Relaxed structures: Fm-3m Ag(111) on R-3m RbSmO2(10-14)

15 cells of Ag(111) on 4 of RbSmO2(10-14), with [4-3-1] along [4-40-1]; the film is strained by +2.7% and −1.0% in the plane and −0.4% along its normal. The learned potential PET-MAD placed the film on the substrate, for up to three pairs of terminations. DFT then relaxed up to 6 Å on each side of the interface, with the rest of the substrate held and the rest of the film rigid, and the same atoms of each slab alone.

The interface (Ag75O56Rb28Sm28), relaxed in r2SCAN+rVV10:
187
Lattice="7.1441 7.7012 0 -7.1441 7.7012 0 0 0 43.2" pbc="T T F"
Rb -3.563 5.52 7.568
Rb 0.009 5.52 7.568
Rb 3.581 5.52 7.568
Rb 0.009 13.221 7.568
O -5.361 7.98 7.819
O -1.789 7.98 7.819
O 1.783 7.98 7.819
O 5.355 7.98 7.819
Sm -0.003 1.642 8.06
Sm -3.575 9.343 8.06
Sm -0.003 9.343 8.06
Sm 3.569 9.343 8.06
O -1.786 3.217 8.164
O 1.786 3.217 8.164
O -1.786 10.918 8.164
O 1.786 10.918 8.164
O 0 1.85 10.216
O -3.572 9.552 10.216
O 0 9.552 10.216
O 3.572 9.552 10.216
Sm -1.788 3.369 10.423
Sm 1.784 3.369 10.423
Rb -5.354 7.115 10.437
Rb -1.782 7.115 10.437
Rb 1.79 7.115 10.437
Rb 5.362 7.115 10.437
Sm -1.788 11.07 10.423
Sm 1.784 11.07 10.423
O -3.573 4.831 10.707
O -0.001 4.831 10.707
O 3.571 4.831 10.707
O -0.001 12.532 10.707
O -1.786 3.377 12.739
O 1.786 3.377 12.739
O -1.786 11.078 12.739
O 1.786 11.078 12.739
Rb 0 1.074 12.978
Sm -3.572 4.924 12.978
Sm 0 4.924 12.978
Sm 3.572 4.925 12.978
Rb -3.572 8.775 12.978
Rb 0 8.775 12.978
Rb 3.572 8.775 12.978
Sm 0 12.626 12.978
O -5.358 6.472 13.217
O -1.786 6.472 13.217
O 1.786 6.472 13.217
O 5.358 6.472 13.217
O -3.572 5.033 15.351
O 0 5.033 15.351
O 3.572 5.034 15.351
O 0 12.735 15.351
Rb -1.786 2.731 15.59
Rb 1.786 2.731 15.59
Sm -5.358 6.581 15.59
Sm -1.786 6.581 15.59
Sm 1.786 6.581 15.59
Sm 5.358 6.581 15.59
Rb -1.786 10.432 15.59
Rb 1.786 10.432 15.59
O 0 0.428 15.83
O -3.572 8.129 15.83
O 0 8.129 15.83
O 3.572 8.129 15.83
O -5.358 6.69 17.963
O -1.786 6.69 17.963
O 1.786 6.69 17.963
O 5.358 6.69 17.963
Sm 0 0.537 18.203
Rb -3.572 4.387 18.203
Rb 0 4.387 18.203
Rb 3.572 4.388 18.203
Sm -3.572 8.238 18.203
Sm 0 8.238 18.203
Sm 3.572 8.238 18.203
Rb 0 12.089 18.203
O -1.786 2.085 18.442
O 1.786 2.085 18.442
O -1.786 9.786 18.442
O 1.786 9.786 18.442
O -0.004 0.634 20.569
O -3.574 8.336 20.562
O 0.003 8.336 20.561
O 3.579 8.335 20.568
Sm -1.785 2.162 20.82
Sm 1.783 2.157 20.818
Rb -1.785 6.039 20.808
Sm -1.785 9.85 20.812
Sm 1.79 9.857 20.817
Rb -5.356 6.048 20.861
Rb 1.787 6.048 20.86
Rb 5.359 6.043 20.868
O 0.009 3.735 21.092
O -3.57 11.438 21.105
O 0.001 11.438 21.105
O 3.566 11.435 21.092
O -1.782 2.284 23.135
O 1.775 2.268 23.114
O -1.785 9.945 23.104
O 1.8 9.966 23.111
Sm -0.01 3.832 23.376
Sm -3.571 11.469 23.385
Sm 0.002 11.466 23.384
Sm 3.586 11.529 23.376
O -1.788 5.293 23.496
Rb -7.135 7.7 23.494
Rb -3.554 7.674 23.504
Rb -0.013 7.674 23.506
Rb 3.564 7.699 23.496
O 1.835 5.265 23.723
O -1.781 12.951 23.713
O 1.744 12.964 23.725
Ag -1.745 12.898 26.083
Ag 1.225 12.909 26.132
Ag 2.444 5.209 26.152
Ag -1.734 2.581 26.332
Ag 1.134 2.577 26.377
Ag -3.116 5.184 26.412
Ag -0.346 5.183 26.428
Ag -3.156 10.283 26.442
Ag -0.31 10.284 26.448
Ag 2.544 10.28 26.39
Ag -1.734 7.76 26.533
Ag 1.127 7.765 26.547
Ag 3.988 7.741 26.573
Ag 6.835 7.738 26.576
Ag -4.595 7.762 26.551
Ag 3.991 4.309 28.606
Ag -0.311 12.013 28.603
Ag -1.735 4.231 28.722
Ag 1.15 4.258 28.676
Ag -6.008 6.765 28.738
Ag 2.542 6.766 28.738
Ag 5.41 6.77 28.745
Ag 2.527 11.965 28.671
Ag -0.303 1.718 28.753
Ag -3.156 6.795 28.767
Ag -0.308 6.798 28.768
Ag -4.592 9.421 28.77
Ag -1.733 9.427 28.778
Ag 1.127 9.421 28.772
Ag 3.983 9.418 28.755
Ag -0.304 3.326 31.036
Ag 2.554 3.326 31.036
Ag -4.59 5.893 31.036
Ag -1.733 5.893 31.036
Ag 1.125 5.893 31.036
Ag 3.983 5.893 31.036
Ag -6.019 8.46 31.036
Ag -3.162 8.46 31.036
Ag -0.304 8.46 31.036
Ag 2.554 8.46 31.036
Ag 5.411 8.46 31.036
Ag -1.733 11.027 31.036
Ag 1.125 11.027 31.036
Ag 3.983 11.027 31.036
Ag -0.304 13.594 31.036
Ag -1.734 2.427 33.361
Ag 1.124 2.427 33.361
Ag -3.162 4.994 33.361
Ag -0.305 4.994 33.361
Ag 2.553 4.994 33.361
Ag -4.591 7.561 33.361
Ag -1.734 7.561 33.361
Ag 1.124 7.561 33.361
Ag 3.982 7.561 33.361
Ag 6.839 7.561 33.361
Ag -3.162 10.128 33.361
Ag -0.305 10.128 33.361
Ag 2.553 10.128 33.361
Ag -1.734 12.695 33.361
Ag 1.124 12.695 33.361
Ag -0.308 1.53 35.703
Ag -1.737 4.097 35.703
Ag 1.121 4.097 35.703
Ag -6.023 6.664 35.703
Ag -3.166 6.664 35.703
Ag -0.308 6.664 35.703
Ag 2.55 6.664 35.703
Ag 5.407 6.664 35.703
Ag -4.595 9.231 35.703
Ag -1.737 9.231 35.703
Ag 1.121 9.231 35.703
Ag 3.978 9.231 35.703
Ag -3.166 11.798 35.703
Ag -0.308 11.798 35.703
Ag 2.549 11.798 35.703

The strained slab of Fm-3m Ag(111) alone (Ag75), relaxed in r2SCAN+rVV10:
75
Lattice="7.1441 7.7012 0 -7.1441 7.7012 0 0 0 22.4" pbc="T T F"
Ag -1.728 2.559 6.579
Ag 1.13 2.561 6.579
Ag -3.156 5.127 6.58
Ag -0.298 5.125 6.579
Ag 2.56 5.128 6.579
Ag -4.585 7.695 6.58
Ag -1.727 7.694 6.58
Ag 1.131 7.693 6.579
Ag 3.988 7.693 6.579
Ag 6.846 7.694 6.579
Ag -3.156 10.261 6.579
Ag -0.298 10.261 6.58
Ag 2.559 10.261 6.58
Ag -1.727 12.828 6.58
Ag 1.131 12.828 6.579
Ag -0.296 1.653 8.895
Ag -1.725 4.219 8.894
Ag 1.133 4.22 8.895
Ag -6.012 6.787 8.894
Ag -3.154 6.787 8.895
Ag -0.297 6.786 8.894
Ag 2.561 6.787 8.895
Ag 5.419 6.787 8.895
Ag -4.583 9.354 8.894
Ag -1.725 9.354 8.895
Ag 1.132 9.353 8.894
Ag 3.99 9.354 8.894
Ag -3.154 11.921 8.894
Ag -0.296 11.921 8.895
Ag 2.561 11.921 8.895
Ag -0.295 3.305 11.203
Ag 2.563 3.305 11.203
Ag -4.582 5.872 11.203
Ag -1.724 5.872 11.203
Ag 1.134 5.872 11.203
Ag 3.991 5.872 11.203
Ag -6.01 8.439 11.203
Ag -3.153 8.439 11.203
Ag -0.295 8.439 11.203
Ag 2.563 8.439 11.203
Ag 5.42 8.439 11.203
Ag -1.724 11.006 11.203
Ag 1.134 11.006 11.203
Ag 3.991 11.006 11.203
Ag -0.295 13.573 11.203
Ag -1.725 2.406 13.527
Ag 1.133 2.406 13.527
Ag -3.154 4.973 13.527
Ag -0.296 4.973 13.527
Ag 2.562 4.973 13.527
Ag -4.582 7.54 13.527
Ag -1.725 7.54 13.527
Ag 1.133 7.54 13.527
Ag 3.99 7.54 13.527
Ag 6.848 7.54 13.527
Ag -3.154 10.107 13.527
Ag -0.296 10.107 13.527
Ag 2.562 10.107 13.527
Ag -1.725 12.674 13.527
Ag 1.133 12.674 13.527
Ag -0.299 1.51 15.87
Ag -1.728 4.077 15.87
Ag 1.129 4.077 15.87
Ag -6.014 6.644 15.87
Ag -3.157 6.644 15.87
Ag -0.299 6.644 15.87
Ag 2.558 6.644 15.87
Ag 5.416 6.644 15.87
Ag -4.586 9.211 15.87
Ag -1.728 9.211 15.87
Ag 1.129 9.211 15.87
Ag 3.987 9.211 15.87
Ag -3.157 11.778 15.87
Ag -0.299 11.778 15.87
Ag 2.558 11.778 15.87
